Relaxed surfaces of Ta2RuNbNi2B4 (Pmm2)

Miller indices refer to the conventional cell with roughly a = 3.2 Å, b = 4.6 Å, c = 7.1 Å. A slab's termination, or an adsorbate's site, needn't be the most stable one. Unless it was free, the lattice is the bulk crystal's, which may come from another functional.

A (112) slab (20 B, 5 Nb, 10 Ni, 5 Ru and 10 Ta atoms), relaxed in PBEsol with the first 14 atoms held:
50
Lattice="5.584 0 0 -1.8486 8.8944 0 0 0 24.2676" pbc="T T F"
B -0.201 2.305 10.42
B -1.118 6.785 10.45
B 2.031 1.368 11.695
B 1.099 5.853 11.717
Ta 3.707 3.042 11.944
Ta 2.782 7.499 11.951
Ni -0.019 1.068 12.127
Ni -0.943 5.577 12.173
Nb 0.915 3.567 12.33
Ru -0.01 8.082 12.38
B 3.515 0.745 12.542
B 2.598 5.224 12.573
B -0.768 4.293 13.839
B -1.685 8.702 13.818
B 0.96 0.238 7.577
B 0.061 4.536 7.556
Ta 2.746 1.674 7.826
Ta 1.733 6.169 7.794
Ni 3.676 4.1 7.906
B 0.633 8.304 7.904
Nb -1.002 6.65 8.043
Ni 2.713 8.664 7.968
B 1.574 3.853 8.063
Ru 0.022 2.229 8.254
B 3.895 2.91 9.589
B 2.941 7.409 9.596
Ta 0.917 0.141 9.856
Ta -0.03 4.61 9.87
Ni 1.875 2.643 10.002
Ni 0.903 7.154 10.023
Nb 2.757 5.112 10.181
Ru 3.674 0.767 10.279
Ta 1.852 1.485 14.096
Ta 0.942 5.953 14.094
Ni 2.79 3.958 14.245
Ni 1.848 8.385 14.287
Nb 4.633 1.995 14.416
Ru 3.72 6.483 14.427
B 0.734 3.665 14.684
B -0.202 8.101 14.69
B 2.953 2.78 16.131
Ta -0.902 4.398 16.186
Ta 3.687 8.817 16.162
Ru 1.94 4.973 16.306
Ni -0.005 6.889 16.338
B 2.031 7.139 16.263
Ni 0.9 2.461 16.376
Nb 2.812 0.461 16.592
B 3.568 6.481 16.65
B 4.482 2.033 16.697

A (010) slab (24 B, 6 Nb, 12 Ni, 6 Ru and 12 Ta atoms), relaxed in PBEsol with the first 22 atoms held:
60
Lattice="6.4589 0 0 0 7.1656 0 0 0 28.5663" pbc="T T F"
B 1.615 0.043 12.005
B 4.844 0.043 12.005
Ru 0 1.393 12.915
Ru 3.229 1.393 12.915
Ni 1.615 3.535 12.915
Ni 4.844 3.535 12.915
Ta 0 5.712 12.915
Ta 3.229 5.712 12.915
B 1.615 0.043 13.824
B 4.844 0.043 13.824
B 0 3.582 14.274
B 3.229 3.582 14.274
Ni 0 0.028 15.193
Ni 3.229 0.028 15.193
Ta 1.615 2.117 15.193
Ta 4.844 2.117 15.193
Nb 1.615 5.06 15.193
Nb 4.844 5.06 15.193
B 0 3.582 16.111
B 3.229 3.582 16.111
B 1.615 0.043 16.561
B 4.844 0.043 16.561
B 1.615 0.141 7.665
Ni 4.844 3.534 8.402
Ni 1.615 3.569 8.409
Ta 0.044 5.717 8.371
Ta 3.185 5.717 8.371
Ru 0.121 1.4 8.529
Ru 3.108 1.4 8.529
B 4.844 0.102 9.027
B 1.615 7.144 9.403
B 3.236 3.598 9.655
B 6.452 3.598 9.655
Ni 3.261 0.003 10.648
Ni 6.428 0.003 10.648
Ta 1.615 2.128 10.624
Ta 4.844 2.106 10.609
Nb 1.615 5.058 10.641
Nb 4.844 5.097 10.587
B 3.249 3.6 11.528
B 6.439 3.6 11.528
Ru 3.267 1.389 17.459
Ru 6.421 1.389 17.459
Ni 1.615 3.549 17.452
Ni 4.844 3.55 17.454
Ta 3.233 5.712 17.477
Ta 6.455 5.712 17.477
B 1.615 0.065 18.331
B 4.844 0.011 18.473
B 0.008 3.588 18.707
B 3.221 3.588 18.707
Ta 1.615 2.121 19.697
Ni 0.155 7.164 19.732
Ni 3.075 7.164 19.732
Ta 4.844 2.14 19.754
Nb 1.615 4.987 19.839
Nb 4.844 4.957 19.844
B 0.019 3.517 20.442
B 3.21 3.517 20.442
B 4.844 7.145 20.388

A (011) slab (12 B, 3 Nb, 6 Ni, 3 Ru and 6 Ta atoms), relaxed in PBEsol with the first 12 atoms held:
30
Lattice="3.2294 0 0 0 8.4911 0 0 0 26.4739" pbc="T T F"
Ni 0 2.468 11.294
Ni 1.615 6.649 11.335
Nb 1.615 0.667 12.439
B 1.615 3.214 12.441
Ru 0 4.842 12.484
B 0 7.418 12.457
Ta 0 2.44 14.011
B 1.615 4.19 13.976
Ta 1.615 6.675 14.018
B 0 8.403 14.007
Ni 0 4.912 15.139
Ni 1.615 0.602 15.18
Ni 0 0.132 7.525
B 1.615 0.768 8.5
Nb 1.615 6.639 8.548
Ru 0 2.446 8.767
B 0 4.941 8.756
B 1.615 1.748 10.05
Ta 0 8.438 10.142
Ta 1.615 4.225 10.169
B 0 5.974 10.182
B 0 1.362 16.321
Nb 1.615 3.116 16.299
B 1.615 5.612 16.27
Ru 0 7.296 16.329
B 1.615 6.675 17.658
Ta 1.615 0.581 17.792
B 0 2.327 17.866
Ta 0 4.94 17.857
Ni 1.615 3.018 18.92

A (121) slab (24 B, 6 Nb, 12 Ni, 6 Ru and 12 Ta atoms), relaxed in PBEsol with the first 20 atoms held:
60
Lattice="7.8597 0 0 -2.6538 7.4449 0 0 0 24.6475" pbc="T T F"
Ru 3.936 2.811 11.074
Nb -1.398 6.506 11.053
B 5.83 1.529 11.232
B 0.614 5.26 11.25
Ni 1.32 3.279 11.437
Ni 3.853 6.977 11.417
B 1.941 1.268 11.599
B 4.504 4.971 11.595
Ta 3.939 0.018 11.793
Ta -1.329 3.736 11.79
Nb -0.071 1.39 12.855
Ru 2.609 5.14 12.876
B 4.504 3.858 13.034
B 1.941 0.144 13.052
Ni 5.18 1.861 13.219
Ni -0.007 5.608 13.238
B 0.614 3.597 13.401
B 3.177 7.299 13.397
Ta 2.612 2.346 13.594
Ta 5.204 6.065 13.591
Nb 1.332 1.885 7.477
B 5.748 4.352 7.715
B 3.295 0.544 7.825
Ru 3.913 5.573 7.752
Ni 6.469 2.34 7.876
Ni 1.327 6.07 7.9
B 7.2 0.354 7.972
B 2.067 4.058 7.994
Ta -1.316 6.57 8.197
Ta 3.96 2.809 8.252
Nb -0.071 4.181 9.095
Ru 5.224 0.495 9.245
B 1.949 2.942 9.447
B 4.518 6.693 9.43
Ni 2.626 0.974 9.7
Ni 5.197 4.667 9.692
B 5.824 2.649 9.808
B 0.619 6.415 9.785
Ta 0.024 1.43 9.98
Ta 2.62 5.138 9.999
Ru 3.927 0.014 14.678
Nb 6.447 3.703 14.666
B 0.629 2.455 14.85
B 3.197 6.16 14.833
Ni 1.321 0.431 14.968
Ni 3.886 4.183 14.983
B 4.528 2.154 15.175
B -0.78 5.886 15.198
Ta 6.546 0.926 15.482
Ta 1.283 4.656 15.483
Ru 2.611 2.306 16.294
Nb 5.108 6.022 16.544
B 4.441 1.039 16.615
B -0.769 4.816 16.667
Ni -0.001 2.797 16.788
Ni 2.525 6.456 16.751
B 0.808 0.934 16.875
B 3.24 4.43 16.944
Ta 5.212 3.191 17.084
Ta -0.006 6.997 17.059
